Relaxed structures from a DFT study of the reaction O-H* + WF6 → O-WF5* + HF (first ligand exchange) on amorphous SiO2 with 4.1 OH per nm²

They can include metastable forms, forms that only their symmetry keeps from distorting, and reference structures, such as a clean host or a free molecule. Many lattices were held, and may come from another functional. Learned potentials proposed many of the starting structures, and made any amorphous part.

A slab (12 H, 60 O and 29 Si atoms), relaxed in r2SCAN+rVV10 with the first 34 atoms held:
101
Lattice="12.0481 0 0 -0.1842 12.0409 0 0 0 27.5" pbc="T T F"
H 6.495 8.504 6
H 1.397 2.37 6.221
H 5.891 4.253 6.189
H 11.44 11.547 6.236
O 0.269 11.59 6.618
O 0.771 2.226 6.933
O 8.161 3.645 7.092
H 10.634 4.226 7.212
Si 6.606 3.958 7.436
Si 6.571 8.685 7.449
Si 0.771 0.764 7.654
O 7.192 10.182 7.744
H 2.94 4.14 7.884
Si 9.444 3.98 8.027
O 5.941 2.668 8.148
O 7.549 7.546 8.092
O 5.076 8.57 8.086
O 2.237 0.405 8.21
O 6.488 5.182 8.481
O 9.145 0.083 8.704
O 11.695 0.874 8.784
O 9.067 5.368 8.81
O 3.884 10.753 8.875
O 9.703 2.679 8.951
Si 7.654 6.183 8.968
Si 7.948 10.878 9
Si 3.326 0.06 9.346
Si 10.2 1.178 9.301
Si 4.285 9.267 9.312
O 8.806 9.659 9.647
O 2.968 8.441 9.835
O 6.863 11.426 10.101
O 5.329 9.28 10.562
O 2.308 11.819 10.685
Si 3.01 4.294 9.329
O 2.992 5.89 9.469
O 4.471 1.167 9.663
Si 5.363 2.521 9.67
O 4.383 3.755 9.988
O 1.808 3.573 10.147
O 7.339 6.41 10.545
Si 2.841 7.023 10.579
O 6.526 2.643 10.811
O 10.36 1.093 10.9
Si 9.194 9.481 11.217
O 1.4 6.797 11.293
O 10.688 9.992 11.485
O 11.739 3.276 11.557
O 4.127 7.032 11.583
O 9.057 3.198 11.743
Si 1.307 3.305 11.668
O 9.007 7.968 11.728
Si 7.112 11.504 11.706
Si 10.457 2.365 11.906
Si 4.959 8.402 11.911
O 7.981 0.877 12.002
Si 7.628 2.448 11.988
Si 7.662 7.089 11.971
Si 2.01 0.282 12.139
O 8.177 10.37 12.104
O 1.959 1.914 12.226
O 0.33 11.789 12.349
O 6.407 8 12.479
O 1.711 4.568 12.634
O 5.866 11.38 12.736
Si 1.175 6.107 12.752
Si 11.457 10.553 12.788
O 3.984 9.264 12.862
O 7.94 6.088 13.211
O 11.703 6.114 13.342
O 0.282 9.298 13.309
O 2.75 11.616 13.27
O 10.698 1.823 13.4
O 7.193 2.771 13.516
O 1.961 7.144 13.74
O 10.421 11.179 13.886
Si 3.365 10.278 13.963
Si 10.333 0.65 14.449
Si 1.172 8.441 14.365
Si 5.928 11.362 14.39
O 8.748 0.812 14.74
Si 7.471 1.844 14.848
Si 8.158 6.57 14.761
H 8.023 10.75 14.795
Si 11.257 6.507 14.872
O 9.721 6.962 14.906
O 2.289 9.482 14.889
O 7.134 10.387 14.897
O 4.561 10.727 14.938
O 6.225 0.816 14.97
H 7.197 8.677 15.04
O 7.19 7.73 15.281
O 0.112 7.776 15.403
O 11.246 0.785 15.774
O 11.527 5.186 15.777
O 7.793 5.335 15.779
H 7.753 3.717 15.984
O 7.637 2.755 16.145
H 11.316 1.653 16.179
H 7.121 5.617 16.41
H 11.492 5.289 16.731

A slab (5 F, 11 H, 60 O, 29 Si and 1 W atoms), relaxed in r2SCAN+rVV10 with the first 34 atoms held:
106
Lattice="12.0481 0 0 -0.1842 12.0409 0 0 0 27.5" pbc="T T F"
H 6.495 8.504 6
H 1.397 2.37 6.221
H 5.891 4.253 6.189
H 11.44 11.547 6.235
O 0.269 11.591 6.618
O 0.771 2.226 6.933
O 8.161 3.645 7.092
H 10.633 4.226 7.212
Si 6.606 3.958 7.436
Si 6.571 8.685 7.449
Si 0.771 0.764 7.654
O 7.192 10.182 7.743
H 2.94 4.14 7.884
Si 9.444 3.98 8.027
O 5.941 2.668 8.148
O 7.549 7.546 8.092
O 5.076 8.57 8.086
O 2.237 0.405 8.21
O 6.488 5.182 8.481
O 9.145 0.083 8.704
O 11.695 0.874 8.784
O 9.067 5.368 8.81
O 3.884 10.753 8.875
O 9.703 2.679 8.951
Si 7.654 6.183 8.968
Si 7.948 10.878 9
Si 3.326 0.06 9.347
Si 10.2 1.178 9.301
Si 4.285 9.267 9.312
O 8.806 9.659 9.647
O 2.968 8.441 9.835
O 6.863 11.426 10.101
O 5.329 9.28 10.562
O 2.308 11.819 10.685
Si 3.016 4.294 9.33
O 3.01 5.89 9.456
O 4.471 1.164 9.66
Si 5.366 2.515 9.67
O 4.388 3.75 9.99
O 1.812 3.584 10.157
O 7.326 6.419 10.537
Si 2.856 7.019 10.571
O 6.53 2.616 10.811
O 10.355 1.097 10.902
Si 9.199 9.472 11.214
O 1.413 6.787 11.279
O 10.686 10.002 11.493
O 11.736 3.283 11.559
O 4.142 7.025 11.572
Si 1.309 3.31 11.676
O 9.008 7.96 11.715
Si 7.108 11.491 11.705
O 9.041 3.186 11.767
Si 10.452 2.375 11.9
Si 4.965 8.399 11.912
O 7.976 0.86 12.042
Si 7.61 2.433 12.011
Si 7.661 7.08 11.968
Si 2.021 0.279 12.146
O 8.185 10.364 12.108
O 1.952 1.912 12.227
O 0.341 11.785 12.391
O 6.415 8.001 12.487
O 1.707 4.572 12.645
Si 1.188 6.12 12.746
O 5.865 11.324 12.723
Si 11.442 10.561 12.804
O 3.972 9.247 12.856
O 7.947 6.045 13.168
O 11.72 6.138 13.339
O 2.785 11.614 13.254
O 10.71 1.824 13.395
O 0.233 9.301 13.357
O 7.139 2.76 13.523
O 1.975 7.169 13.717
O 10.372 11.208 13.879
Si 3.374 10.271 13.962
Si 10.259 0.677 14.419
Si 1.177 8.444 14.373
H 7.993 10.348 14.404
Si 5.952 11.273 14.378
Si 8.245 6.453 14.731
O 8.747 0.949 14.84
Si 11.198 6.592 14.834
O 9.708 7.185 14.75
O 7.139 10.258 14.845
O 6.228 0.727 14.946
Si 7.369 1.864 14.886
O 2.279 9.5 14.883
O 4.576 10.672 14.943
H 7.032 8.33 15.154
O 7.11 7.386 15.364
O 0.15 7.749 15.42
F 0.718 2.982 15.524
O 8.366 5.097 15.623
O 11.219 0.878 15.747
F 1.777 0.579 15.778
H 11.801 4.615 15.784
O 11.117 5.297 15.816
H 9.276 4.934 15.931
H 7.543 3.71 16.082
O 7.295 2.768 16.191
W 0.549 1.562 16.752
F 1.977 2.321 17.642
F 11.459 2.649 17.718
F 0.422 0.254 18.029

A slab (5 F, 11 H, 60 O, 29 Si and 1 W atoms), relaxed in r2SCAN+rVV10 with the first 34 atoms held:
106
Lattice="12.0481 0 0 -0.1842 12.0409 0 0 0 27.5" pbc="T T F"
H 6.495 8.504 6
H 1.397 2.37 6.221
H 5.891 4.253 6.189
H 11.44 11.547 6.235
O 0.269 11.591 6.618
O 0.771 2.226 6.933
O 8.161 3.645 7.092
H 10.633 4.226 7.212
Si 6.606 3.958 7.436
Si 6.571 8.685 7.449
Si 0.771 0.764 7.654
O 7.192 10.182 7.743
H 2.94 4.14 7.884
Si 9.444 3.98 8.027
O 5.941 2.668 8.148
O 7.549 7.546 8.092
O 5.076 8.57 8.086
O 2.237 0.405 8.21
O 6.488 5.182 8.481
O 9.145 0.083 8.704
O 11.695 0.874 8.784
O 9.067 5.368 8.81
O 3.884 10.753 8.875
O 9.703 2.679 8.951
Si 7.654 6.183 8.968
Si 7.948 10.878 9
Si 3.326 0.06 9.347
Si 10.2 1.178 9.301
Si 4.285 9.267 9.312
O 8.806 9.659 9.647
O 2.968 8.441 9.835
O 6.863 11.426 10.101
O 5.329 9.28 10.562
O 2.308 11.819 10.685
Si 3.017 4.297 9.329
O 3.007 5.893 9.458
O 4.471 1.165 9.66
Si 5.366 2.516 9.67
O 4.388 3.751 9.99
O 1.81 3.592 10.155
O 7.326 6.418 10.536
Si 2.854 7.02 10.575
O 6.531 2.617 10.81
O 10.357 1.098 10.903
Si 9.201 9.472 11.214
O 1.414 6.784 11.29
O 10.689 10 11.494
O 11.737 3.287 11.556
O 4.143 7.024 11.573
Si 1.31 3.312 11.673
O 9.01 7.96 11.712
Si 7.11 11.493 11.705
O 9.044 3.187 11.767
Si 10.456 2.378 11.9
Si 4.968 8.397 11.911
O 7.977 0.862 12.041
Si 7.612 2.435 12.009
Si 7.663 7.081 11.966
Si 2.024 0.281 12.148
O 8.188 10.366 12.107
O 1.955 1.914 12.215
O 0.345 11.783 12.395
O 6.418 8.002 12.485
O 1.707 4.569 12.653
O 5.868 11.328 12.724
Si 1.19 6.118 12.76
Si 11.442 10.561 12.806
O 3.979 9.245 12.858
O 7.946 6.047 13.168
O 2.791 11.612 13.25
O 10.721 1.831 13.396
O 11.729 6.126 13.37
O 0.229 9.301 13.367
O 7.141 2.765 13.52
O 1.978 7.173 13.726
O 10.369 11.214 13.875
Si 3.382 10.272 13.96
Si 10.265 0.683 14.419
Si 1.18 8.45 14.381
H 8.002 10.363 14.409
Si 5.958 11.281 14.379
Si 8.244 6.468 14.728
O 9.711 7.194 14.739
O 8.754 0.961 14.839
O 7.146 10.268 14.846
O 6.235 0.734 14.946
Si 7.374 1.872 14.885
Si 11.199 6.602 14.856
O 2.284 9.507 14.882
O 4.581 10.679 14.943
H 7.041 8.356 15.144
F 1.724 1.255 15.271
O 7.113 7.411 15.354
O 0.159 7.755 15.435
O 8.355 5.117 15.628
O 11.227 0.866 15.746
O 11.075 5.336 15.867
H 9.262 4.964 15.95
H 7.543 3.724 16.073
H 11.791 4.726 16.078
O 7.303 2.779 16.187
F 0.429 3.032 16.641
W 0.66 1.176 16.789
F 0.812 11.416 16.956
F 2.182 1.522 17.775
F 11.717 1.192 18.337

A slab (5 F, 11 H, 60 O, 29 Si and 1 W atoms), relaxed in r2SCAN+rVV10 with the first 34 atoms held:
106
Lattice="12.0481 0 0 -0.1842 12.0409 0 0 0 27.5" pbc="T T F"
H 6.495 8.504 6
H 1.397 2.37 6.221
H 5.891 4.253 6.189
H 11.44 11.547 6.235
O 0.269 11.591 6.618
O 0.771 2.226 6.933
O 8.161 3.645 7.092
H 10.633 4.226 7.212
Si 6.606 3.958 7.436
Si 6.571 8.685 7.449
Si 0.771 0.764 7.654
O 7.192 10.182 7.743
H 2.94 4.14 7.884
Si 9.444 3.98 8.027
O 5.941 2.668 8.148
O 7.549 7.546 8.092
O 5.076 8.57 8.086
O 2.237 0.405 8.21
O 6.488 5.182 8.481
O 9.145 0.083 8.704
O 11.695 0.874 8.784
O 9.067 5.368 8.81
O 3.884 10.753 8.875
O 9.703 2.679 8.951
Si 7.654 6.183 8.968
Si 7.948 10.878 9
Si 3.326 0.06 9.347
Si 10.2 1.178 9.301
Si 4.285 9.267 9.312
O 8.806 9.659 9.647
O 2.968 8.441 9.835
O 6.863 11.426 10.101
O 5.329 9.28 10.562
O 2.308 11.819 10.685
Si 3.011 4.297 9.331
O 2.997 5.893 9.467
O 4.471 1.166 9.661
Si 5.365 2.518 9.669
O 4.383 3.752 9.988
O 1.804 3.597 10.162
O 7.335 6.409 10.545
Si 2.847 7.023 10.579
O 6.532 2.634 10.804
O 10.356 1.09 10.902
Si 9.203 9.476 11.213
O 1.406 6.798 11.3
O 10.698 9.989 11.474
O 11.734 3.273 11.566
O 4.132 7.03 11.582
Si 1.301 3.313 11.679
O 9.008 7.962 11.723
Si 7.115 11.493 11.704
O 9.056 3.185 11.758
Si 10.456 2.353 11.921
Si 4.959 8.405 11.911
O 7.969 0.869 12.024
Si 7.621 2.442 11.996
Si 7.658 7.089 11.97
Si 2.021 0.291 12.142
O 8.189 10.367 12.1
O 1.965 1.924 12.222
O 0.342 11.797 12.366
O 6.408 8.004 12.482
O 1.688 4.577 12.658
O 5.871 11.332 12.726
Si 1.182 6.125 12.764
O 3.966 9.264 12.846
Si 11.445 10.572 12.782
O 7.93 6.082 13.211
O 0.272 9.316 13.309
O 2.783 11.639 13.265
O 10.712 1.815 13.413
O 11.706 6.146 13.368
O 7.162 2.781 13.51
O 1.962 7.171 13.746
O 10.376 11.195 13.848
Si 3.387 10.295 13.954
Si 1.193 8.486 14.358
Si 5.958 11.319 14.379
Si 10.312 0.655 14.471
Si 8.18 6.581 14.747
H 8.065 10.616 14.664
O 8.745 0.902 14.787
Si 11.204 6.677 14.827
O 9.699 7.193 14.791
O 6.217 0.778 14.932
Si 7.413 1.861 14.855
O 2.298 9.523 14.883
O 7.165 10.342 14.879
O 4.594 10.684 14.934
H 7.132 8.59 15.114
O 7.137 7.637 15.327
O 0.134 7.837 15.412
O 8.146 5.273 15.722
O 11.234 0.7 15.789
O 11.319 5.42 15.895
H 7.586 3.726 15.979
O 7.403 2.782 16.154
H 11.077 1.413 16.416
H 8.31 5.492 16.65
F 10.46 3.148 17.016
F 0.918 3.715 17.125
W 11.437 4.643 17.557
F 9.823 5.449 18.042
F 0.364 6.066 18.189
F 11.493 3.945 19.268

A slab (5 F, 11 H, 60 O, 29 Si and 1 W atoms), relaxed in r2SCAN+rVV10 with the first 34 atoms held:
106
Lattice="12.0481 0 0 -0.1842 12.0409 0 0 0 27.5" pbc="T T F"
H 6.495 8.504 6
H 1.397 2.37 6.221
H 5.891 4.253 6.189
H 11.44 11.547 6.236
O 0.269 11.59 6.618
O 0.771 2.226 6.933
O 8.161 3.645 7.092
H 10.634 4.226 7.212
Si 6.606 3.958 7.436
Si 6.571 8.685 7.449
Si 0.771 0.764 7.654
O 7.192 10.182 7.744
H 2.94 4.14 7.884
Si 9.444 3.98 8.027
O 5.941 2.668 8.148
O 7.549 7.546 8.092
O 5.076 8.57 8.086
O 2.237 0.405 8.21
O 6.488 5.182 8.481
O 9.145 0.083 8.704
O 11.695 0.874 8.784
O 9.067 5.368 8.81
O 3.884 10.753 8.875
O 9.703 2.679 8.951
Si 7.654 6.183 8.968
Si 7.948 10.878 9
Si 3.326 0.06 9.346
Si 10.2 1.178 9.301
Si 4.285 9.267 9.312
O 8.806 9.659 9.647
O 2.968 8.441 9.835
O 6.863 11.426 10.101
O 5.329 9.28 10.562
O 2.308 11.819 10.685
Si 3.017 4.295 9.33
O 3.007 5.891 9.458
O 4.471 1.165 9.661
Si 5.366 2.516 9.67
O 4.388 3.751 9.99
O 1.813 3.585 10.157
O 7.326 6.42 10.536
Si 2.855 7.019 10.574
O 6.529 2.618 10.812
O 10.356 1.097 10.903
Si 9.2 9.472 11.214
O 1.414 6.787 11.286
O 10.688 10.001 11.491
O 11.737 3.285 11.556
O 4.143 7.024 11.573
Si 1.309 3.311 11.675
O 9.01 7.96 11.713
Si 7.11 11.49 11.706
O 9.042 3.186 11.766
Si 10.454 2.377 11.899
Si 4.966 8.398 11.913
O 7.974 0.861 12.042
Si 7.611 2.434 12.011
Si 7.662 7.081 11.966
Si 2.023 0.279 12.147
O 8.189 10.366 12.106
O 1.952 1.913 12.227
O 0.343 11.785 12.392
O 6.416 8.001 12.488
O 1.706 4.571 12.649
O 5.868 11.321 12.725
Si 1.188 6.119 12.754
Si 11.444 10.56 12.803
O 3.973 9.245 12.857
O 7.948 6.045 13.165
O 2.79 11.614 13.25
O 10.715 1.829 13.395
O 11.723 6.134 13.353
O 0.234 9.3 13.356
O 7.144 2.763 13.524
O 1.977 7.17 13.723
O 10.373 11.209 13.877
Si 3.376 10.272 13.961
Si 10.264 0.679 14.417
Si 1.178 8.447 14.375
Si 5.955 11.275 14.38
H 8.013 10.381 14.471
Si 8.245 6.453 14.728
O 9.707 7.189 14.748
O 8.75 0.948 14.839
Si 11.197 6.598 14.845
O 6.231 0.729 14.944
Si 7.373 1.865 14.886
O 2.279 9.505 14.884
O 7.137 10.259 14.857
O 4.579 10.673 14.942
H 7.028 8.325 15.147
O 7.108 7.383 15.363
O 0.151 7.757 15.425
O 8.369 5.096 15.617
F 1.788 0.662 15.696
O 11.222 0.871 15.746
F 0.674 3.028 15.826
O 11.106 5.317 15.841
H 11.802 4.646 15.869
H 9.278 4.942 15.934
H 7.548 3.709 16.082
O 7.303 2.766 16.192
W 0.546 1.437 16.829
F 1.964 2.078 17.822
F 0.3 11.969 17.868
F 11.44 2.315 17.966

A slab (5 F, 11 H, 60 O, 29 Si and 1 W atoms), relaxed in r2SCAN+rVV10 with the first 34 atoms held:
106
Lattice="12.0481 0 0 -0.1842 12.0409 0 0 0 27.5" pbc="T T F"
H 6.495 8.504 6
H 1.397 2.37 6.221
H 5.891 4.253 6.189
H 11.44 11.547 6.236
O 0.269 11.59 6.618
O 0.771 2.226 6.933
O 8.161 3.645 7.092
H 10.634 4.226 7.212
Si 6.606 3.958 7.436
Si 6.571 8.685 7.449
Si 0.771 0.764 7.654
O 7.192 10.182 7.744
H 2.94 4.14 7.884
Si 9.444 3.98 8.027
O 5.941 2.668 8.148
O 7.549 7.546 8.092
O 5.076 8.57 8.086
O 2.237 0.405 8.21
O 6.488 5.182 8.481
O 9.145 0.083 8.704
O 11.695 0.874 8.784
O 9.067 5.368 8.81
O 3.884 10.753 8.875
O 9.703 2.679 8.951
Si 7.654 6.183 8.968
Si 7.948 10.878 9
Si 3.326 0.06 9.346
Si 10.2 1.178 9.301
Si 4.285 9.267 9.312
O 8.806 9.659 9.647
O 2.968 8.441 9.835
O 6.863 11.426 10.101
O 5.329 9.28 10.562
O 2.308 11.819 10.685
Si 3.006 4.293 9.33
O 2.994 5.889 9.457
O 4.475 1.164 9.663
Si 5.361 2.521 9.671
O 4.382 3.754 9.989
O 1.805 3.572 10.149
O 7.308 6.434 10.526
Si 2.846 7.018 10.575
O 6.517 2.637 10.83
O 10.321 1.08 10.905
Si 9.211 9.475 11.211
O 1.409 6.786 11.289
O 11.731 3.248 11.548
O 10.701 9.987 11.485
O 4.144 7.018 11.564
Si 1.302 3.298 11.671
O 8.999 7.966 11.711
Si 7.102 11.474 11.704
O 9.041 3.166 11.79
Si 10.454 2.343 11.923
Si 4.956 8.396 11.908
Si 7.602 2.444 12.021
Si 7.651 7.092 11.953
Si 2.017 0.274 12.147
O 7.905 0.861 12.095
O 8.207 10.38 12.103
O 1.96 1.907 12.224
O 0.338 11.778 12.372
O 6.408 8.008 12.493
O 1.698 4.562 12.634
O 5.856 11.248 12.71
Si 1.176 6.109 12.756
O 3.949 9.238 12.844
Si 11.45 10.549 12.803
O 7.933 6.026 13.12
O 11.713 6.133 13.345
O 0.254 9.291 13.339
O 2.77 11.609 13.272
O 10.719 1.799 13.41
O 7.158 2.78 13.566
O 1.975 7.151 13.727
O 10.387 11.191 13.875
Si 3.351 10.25 13.96
Si 1.165 8.424 14.376
Si 5.949 11.199 14.357
Si 10.359 0.652 14.488
H 8.012 10.319 14.462
Si 8.259 6.386 14.687
O 9.7 7.13 14.734
Si 7.414 1.76 14.811
O 6.24 0.677 14.889
O 8.8 0.941 14.857
Si 11.202 6.549 14.863
O 2.271 9.479 14.892
O 7.138 10.214 14.86
O 4.568 10.638 14.938
H 7.013 8.211 15.2
O 7.104 7.264 15.376
O 0.132 7.741 15.418
O 8.469 4.995 15.497
H 7.697 4.454 15.69
O 11.294 0.731 15.794
O 11.28 5.281 15.856
H 10.428 4.859 16.037
O 7.318 2.626 16.215
H 11.195 1.476 16.393
F 9.605 2.697 17.492
F 7.977 0.651 17.785
W 7.822 2.477 18.009
F 7.67 4.293 18.257
F 6.092 2.271 18.588
F 8.444 2.253 19.73
